Relaxed surfaces of Pd3Ni (P-3m1)

Miller indices refer to the conventional cell with roughly a = 5.5 Å, c = 6.5 Å. A slab's termination, or an adsorbate's site, needn't be the most stable one. Unless it was free, the lattice is the bulk crystal's, which may come from another functional.

A (0001) slab (6 Ni and 18 Pd atoms), relaxed in r2SCAN:
24
Lattice="5.477 0 0 -2.7385 4.7432 0 0 0 25.0522" pbc="T T F"
Pd 1.392 0.804 7.162
Pd 4.085 0.804 7.162
Pd 2.738 3.136 7.162
Pd 0 3.162 7.233
Pd 0 0 9.268
Ni 2.738 0.003 9.262
Ni 1.372 2.37 9.262
Ni 4.105 2.37 9.262
Pd 2.738 1.581 11.309
Pd 0 1.602 11.379
Pd -1.351 3.942 11.379
Pd 1.351 3.942 11.379
Pd 1.388 0.801 13.673
Pd 4.089 0.801 13.673
Pd 2.738 3.141 13.673
Pd 0 3.162 13.744
Pd 0 0 15.784
Ni -1.367 2.373 15.79
Ni 1.367 2.373 15.79
Ni 0 4.74 15.79
Pd 2.738 1.581 17.819
Pd 0 1.607 17.891
Pd -1.347 3.94 17.891
Pd 1.347 3.94 17.891

A (02-21) slab (18 Ni and 54 Pd atoms), relaxed in r2SCAN:
72
Lattice="5.477 0 0 -2.7385 13.8985 0 0 0 25.5134" pbc="T T F"
Pd 2.738 9.143 7.147
Pd 0 0.006 7.178
Pd 1.389 2.261 7.194
Pd 4.088 2.261 7.194
Pd 0 4.726 7.16
Pd 2.738 4.747 7.166
Pd 0 9.102 7.223
Pd -1.353 11.599 7.175
Pd 1.353 11.599 7.175
Ni 2.738 0.006 7.292
Ni -1.358 6.931 7.318
Ni 1.358 6.931 7.318
Ni 1.359 0.821 9.408
Ni 4.118 0.821 9.408
Pd 0 3.013 9.445
Pd 2.738 3.059 9.405
Pd 1.35 5.489 9.41
Pd 4.127 5.489 9.41
Ni 0 7.791 9.448
Pd 2.738 7.772 9.448
Pd -1.354 10.027 9.434
Pd 1.354 10.027 9.434
Pd 0 12.51 9.392
Pd 2.738 12.459 9.422
Ni 0 1.616 11.636
Pd 2.738 1.616 11.634
Pd 0 6.376 11.61
Ni -1.368 8.577 11.646
Ni 1.368 8.577 11.646
Pd 0 10.822 11.642
Pd -1.388 13.256 11.616
Pd 1.388 13.256 11.616
Pd 1.351 3.876 11.667
Pd 4.126 3.876 11.667
Pd 2.738 6.309 11.657
Pd 2.738 10.766 11.68
Pd 0 0.23 13.834
Pd -1.387 7.12 13.847
Pd 1.387 7.12 13.847
Pd 2.738 0.174 13.872
Ni 1.371 2.419 13.868
Ni 4.106 2.419 13.868
Pd 2.738 4.621 13.904
Pd 0 4.687 13.857
Pd 0 9.381 13.88
Ni 2.738 9.38 13.878
Pd -1.388 11.639 13.898
Pd 1.388 11.639 13.898
Pd 1.384 0.969 16.08
Pd 4.093 0.969 16.08
Pd 0 3.224 16.066
Ni 2.738 3.205 16.066
Pd 1.389 5.507 16.104
Pd 4.088 5.507 16.104
Pd 0 7.937 16.109
Pd 2.738 7.983 16.069
Ni -1.38 10.175 16.106
Ni 1.38 10.175 16.106
Pd 0 12.385 16.122
Pd 2.738 12.435 16.092
Ni 1.381 4.065 18.196
Ni 4.096 4.065 18.196
Ni 0 10.99 18.222
Pd 2.738 1.894 18.291
Pd 0 6.249 18.348
Pd -1.349 8.735 18.32
Pd 1.349 8.735 18.32
Pd 2.738 10.99 18.336
Pd -1.353 13.295 18.339
Pd 1.353 13.295 18.339
Pd 0 1.852 18.367
Pd 2.738 6.27 18.354
